Relaxed structures: R-3m KHoS2(0001) on I-42d AgAlSe2(110)

10 cells of KHoS2(0001) on 3 of AgAlSe2(110), with [1-540] along [001]; the film is strained by +4.0% and −4.3% in the plane and +0.4% along its normal. The learned potential PET-MAD placed the film on the substrate, for up to three pairs of terminations. DFT then relaxed up to 6 Å on each side of the interface, with the rest of the substrate held and the rest of the film rigid, and the same atoms of each slab alone.

The interface (27 Ag, 27 Al, 30 Ho, 30 K, 60 S and 54 Se atoms), relaxed in r2SCAN+rVV10:
228
Lattice="-8.5871 6.6733 0 -3.4855 -13.3466 0 0 0 56" pbc="T T F"
Se -3.167 -10.679 7.277
Se -4.867 -4.006 7.277
Se -6.568 2.667 7.277
Se -7.771 -7.552 7.948
Se -9.471 -0.879 7.948
Se -2.585 -0.879 7.948
Ag -3.769 -12.912 8.386
Ag -5.469 -6.239 8.386
Al -9.983 -3.142 8.425
Al -3.096 -3.142 8.425
Ag -7.17 0.434 8.386
Al -4.797 3.531 8.425
Ag -4.009 -10.142 9.688
Ag -5.71 -3.469 9.688
Ag -7.41 3.204 9.688
Se -8.391 -4.217 9.814
Se -1.504 -4.217 9.814
Se -3.205 2.456 9.814
Al -8.651 -6.605 9.934
Al -1.764 -6.605 9.934
Al -3.465 0.069 9.934
Se -10.883 -7.464 10.158
Se -3.997 -7.464 10.158
Se -5.697 -0.791 10.158
Se -7.481 -7.365 11.903
Se -9.181 -0.692 11.903
Se -2.295 -0.692 11.903
Ag -7.788 -10 12.062
Al -5.2 -6.681 12.064
Ag -9.488 -3.326 12.062
Ag -2.602 -3.326 12.062
Al -6.9 -0.008 12.064
Al -0.014 -0.008 12.064
Se -3.371 -10.962 12.178
Se -5.072 -4.289 12.178
Se -6.772 2.384 12.178
Se -4.207 -7.629 14.011
Se -5.908 -0.956 14.011
Se -7.608 5.717 14.011
Al -4.336 -10.01 14.165
Ag -8.629 -6.673 14.165
Ag -1.743 -6.673 14.165
Al -6.036 -3.337 14.165
Ag -3.443 0 14.165
Al -7.737 3.337 14.165
Se -6.611 -10.722 14.319
Se -8.312 -4.049 14.319
Se -1.425 -4.049 14.319
Se -3.168 -10.722 16.124
Se -4.868 -4.049 16.124
Se -6.569 2.624 16.124
Ag -5.186 -6.673 16.278
Al -9.48 -3.337 16.278
Al -2.593 -3.337 16.278
Ag -6.887 0 16.278
Ag 0 0 16.278
Al -4.294 3.337 16.278
Se -7.65 -7.629 16.432
Se -9.351 -0.956 16.432
Se -2.464 -0.956 16.432
Se -8.501 -4.292 18.237
Se -1.614 -4.292 18.237
Se -3.315 2.381 18.237
Ag -4.336 -10.01 18.391
Al -8.629 -6.673 18.391
Al -1.743 -6.673 18.391
Ag -6.036 -3.337 18.391
Al -3.443 0 18.391
Ag -7.737 3.337 18.391
Se -10.905 -7.386 18.545
Se -4.018 -7.386 18.545
Se -5.719 -0.712 18.545
Se -7.49 -7.329 20.421
Se -9.188 -0.668 20.411
Se -2.286 -0.682 20.397
Ag -7.738 -9.968 20.525
Al -5.188 -6.658 20.482
Al -12.063 -6.649 20.485
Ag -9.422 -3.307 20.53
Ag -2.558 -3.324 20.534
Al -6.893 0.025 20.476
Se -3.325 -10.945 20.639
Se -6.743 2.402 20.629
Se -5.052 -4.276 20.652
Se -4.139 -7.653 22.402
Se -5.895 -0.966 22.42
Se -7.539 5.719 22.416
Al -4.377 -10.044 22.593
Al -6.125 -3.355 22.588
Al -7.791 3.33 22.575
Se -6.61 -10.895 22.758
Se -8.361 -4.211 22.812
Se -1.445 -4.204 22.8
Ag -3.312 -0.337 22.891
Ag -8.43 -7.004 23.002
Ag -10.154 -0.333 22.951
Ag -0.69 0.1 24.02
Al -8.035 -9.514 24.068
Ag -5.752 -6.549 24.108
Al -2.901 -2.864 24.114
Ag -7.529 0.136 24.129
Al -9.784 -2.879 24.18
Se -6.585 2.662 24.498
Se -3.245 -10.704 24.583
Se -4.964 -3.971 24.567
Se -7.61 -7.715 25.45
Se -9.454 -0.974 25.426
Se -2.606 -0.969 25.37
K -4.696 -9.335 27.376
K -6.553 -1.4 27.362
K -0.025 0.004 27.428
K -5.714 -5.396 27.467
K -7.831 2.629 27.461
S -5.155 -11.624 29.315
S -2.403 -8.953 29.324
S -3.41 -4.946 29.329
S -7.2 -3.613 29.333
S -0.662 -2.259 29.344
S -8.215 0.357 29.311
S -5.469 3.062 29.328
S -6.197 -7.626 29.351
S -9.938 -6.271 29.37
S -4.419 -0.94 29.356
Ho -2.919 -11.18 30.794
Ho -6.742 -9.87 30.79
Ho -3.933 -7.189 30.787
Ho -7.751 -5.849 30.824
Ho -1.21 -4.523 30.796
Ho -4.951 -3.178 30.796
Ho -8.774 -1.858 30.779
Ho -2.221 -0.507 30.8
Ho -5.98 0.82 30.783
Ho -6.993 4.828 30.798
S -4.511 -9.423 32.284
S -8.274 -8.092 32.302
S -5.515 -5.418 32.294
S -9.298 -4.075 32.301
S -2.743 -2.75 32.295
S -6.55 -1.417 32.284
S -10.314 -0.08 32.285
S -3.775 1.258 32.294
S -7.569 2.583 32.283
S -8.585 6.6 32.295
K -5.008 -11.669 34.439
K -6.028 -7.665 34.439
K -9.812 -6.33 34.439
K -3.265 -4.996 34.439
K -7.049 -3.661 34.439
K -10.832 -2.326 34.439
K -4.286 -0.992 34.439
K -8.069 0.343 34.439
K -5.306 3.012 34.439
K -9.089 4.347 34.439
S -6.633 -9.886 36.61
S -3.87 -7.216 36.61
S -7.653 -5.882 36.61
S -11.437 -4.547 36.61
S -4.89 -3.212 36.61
S -8.673 -1.878 36.61
S -2.127 -0.543 36.61
S -5.91 0.792 36.61
S -9.694 2.126 36.61
S -6.931 4.796 36.61
Ho -4.427 -9.444 38.09
Ho -8.211 -8.11 38.09
Ho -5.448 -5.44 38.09
Ho -9.231 -4.106 38.09
Ho -2.685 -2.771 38.09
Ho -6.468 -1.436 38.09
Ho -10.251 -0.102 38.09
Ho -3.705 1.233 38.09
Ho -7.488 2.568 38.09
Ho -8.509 6.571 38.09
S -4.985 -11.674 39.571
S -6.005 -7.67 39.571
S -9.789 -6.335 39.571
S -3.242 -5 39.571
S -7.026 -3.666 39.571
S -10.809 -2.331 39.571
S -4.263 -0.996 39.571
S -8.046 0.338 39.571
S -5.283 3.007 39.571
S -9.066 4.342 39.571
K -6.609 -9.89 41.74
K -3.846 -7.22 41.74
K -7.63 -5.886 41.74
K -11.413 -4.551 41.74
K -4.867 -3.216 41.74
K -8.65 -1.882 41.74
K -2.103 -0.547 41.74
K -5.887 0.788 41.74
K -9.67 2.122 41.74
K -6.907 4.792 41.74
S -4.37 -9.461 43.882
S -8.176 -8.129 43.877
S -5.391 -5.457 43.882
S -9.196 -4.125 43.877
S -2.65 -2.79 43.877
S -6.411 -1.453 43.882
S -10.216 -0.121 43.877
S -3.67 1.214 43.877
S -7.431 2.551 43.882
S -8.451 6.555 43.882
Ho -4.945 -11.704 45.377
Ho -5.966 -7.7 45.377
Ho -9.717 -6.354 45.389
Ho -3.171 -5.019 45.389
Ho -6.986 -3.696 45.377
Ho -10.737 -2.35 45.389
Ho -4.191 -1.015 45.389
Ho -8.006 0.308 45.377
Ho -5.211 2.989 45.389
Ho -9.027 4.312 45.377
S -6.495 -9.933 46.867
S -3.724 -7.25 46.892
S -7.515 -5.929 46.867
S -11.29 -4.581 46.892
S -4.744 -3.247 46.892
S -8.535 -1.925 46.867
S -1.989 -0.59 46.867
S -5.764 0.757 46.892
S -9.555 2.079 46.867
S -6.784 4.761 46.892
K -4.258 -9.506 48.743
K -11.824 -6.836 48.743
K -5.278 -5.502 48.743
K -6.298 -1.498 48.743
K -7.319 2.506 48.743

The strained slab of R-3m KHoS2(0001) alone (30 Ho, 30 K and 60 S atoms), relaxed in r2SCAN+rVV10:
120
Lattice="-8.5871 6.6733 0 -3.4855 -13.3466 0 0 0 34.56" pbc="T T F"
K -4.651 -9.377 6.68
K -5.67 -5.373 6.679
K -6.69 -1.368 6.679
K -0.146 -0.034 6.68
K -7.711 2.637 6.68
S -5.175 -11.632 8.501
S -2.397 -8.952 8.513
S -6.195 -7.629 8.5
S -9.963 -6.283 8.513
S -3.417 -4.948 8.513
S -7.215 -3.625 8.499
S -0.669 -2.29 8.5
S -4.436 -0.944 8.513
S -8.235 0.38 8.5
S -5.457 3.06 8.513
Ho -2.926 -11.19 9.985
Ho -6.75 -9.864 9.992
Ho -3.946 -7.186 9.985
Ho -7.77 -5.86 9.991
Ho -1.224 -4.525 9.991
Ho -4.966 -3.182 9.984
Ho -8.79 -1.856 9.991
Ho -2.244 -0.521 9.992
Ho -5.987 0.822 9.985
Ho -7.007 4.826 9.985
S -4.519 -9.425 11.465
S -8.286 -8.089 11.474
S -5.539 -5.421 11.465
S -9.307 -4.085 11.474
S -2.76 -2.751 11.474
S -6.56 -1.417 11.464
S -10.327 -0.081 11.474
S -3.781 1.253 11.474
S -7.58 2.587 11.465
S -8.6 6.591 11.465
K -5.03 -11.67 13.63
K -6.051 -7.666 13.63
K -9.834 -6.331 13.63
K -3.287 -4.996 13.63
K -7.071 -3.662 13.63
K -10.854 -2.327 13.63
K -4.308 -0.992 13.63
K -8.091 0.342 13.63
K -5.328 3.012 13.63
K -9.111 4.346 13.63
S -6.655 -9.886 15.801
S -3.892 -7.217 15.801
S -7.675 -5.882 15.801
S -11.459 -4.547 15.801
S -4.912 -3.213 15.801
S -8.696 -1.878 15.801
S -2.149 -0.543 15.801
S -5.933 0.791 15.801
S -9.716 2.126 15.801
S -6.953 4.795 15.801
Ho -4.449 -9.445 17.281
Ho -8.233 -8.11 17.281
Ho -5.47 -5.441 17.281
Ho -9.253 -4.106 17.281
Ho -2.707 -2.772 17.281
Ho -6.49 -1.437 17.281
Ho -10.273 -0.102 17.281
Ho -3.727 1.232 17.281
Ho -7.51 2.567 17.281
Ho -8.531 6.571 17.281
S -5.007 -11.674 18.762
S -6.028 -7.67 18.762
S -9.811 -6.336 18.762
S -3.264 -5.001 18.762
S -7.048 -3.666 18.762
S -10.831 -2.332 18.762
S -4.285 -0.997 18.762
S -8.068 0.338 18.762
S -5.305 3.007 18.762
S -9.088 4.342 18.762
K -6.631 -9.89 20.931
K -3.868 -7.221 20.931
K -7.652 -5.886 20.931
K -11.435 -4.551 20.931
K -4.889 -3.217 20.931
K -8.672 -1.882 20.931
K -2.126 -0.547 20.931
K -5.909 0.787 20.931
K -9.692 2.122 20.931
K -6.929 4.791 20.931
S -4.392 -9.461 23.073
S -8.198 -8.129 23.068
S -5.413 -5.457 23.073
S -9.218 -4.126 23.068
S -2.672 -2.791 23.068
S -6.433 -1.453 23.073
S -10.239 -0.122 23.068
S -3.692 1.213 23.068
S -7.453 2.551 23.073
S -8.474 6.554 23.073
Ho -4.967 -11.704 24.568
Ho -5.988 -7.7 24.568
Ho -9.739 -6.354 24.58
Ho -3.193 -5.02 24.58
Ho -7.008 -3.696 24.568
Ho -10.759 -2.35 24.58
Ho -4.213 -1.016 24.58
Ho -8.028 0.308 24.568
Ho -5.233 2.988 24.58
Ho -9.049 4.312 24.568
S -6.517 -9.933 26.058
S -3.746 -7.251 26.083
S -7.537 -5.929 26.058
S -11.312 -4.582 26.083
S -4.766 -3.247 26.083
S -8.557 -1.925 26.058
S -2.011 -0.591 26.058
S -5.786 0.757 26.083
S -9.577 2.079 26.058
S -6.807 4.761 26.083
K -4.28 -9.506 27.934
K -11.846 -6.837 27.934
K -5.3 -5.502 27.934
K -6.32 -1.498 27.934
K -7.341 2.506 27.934
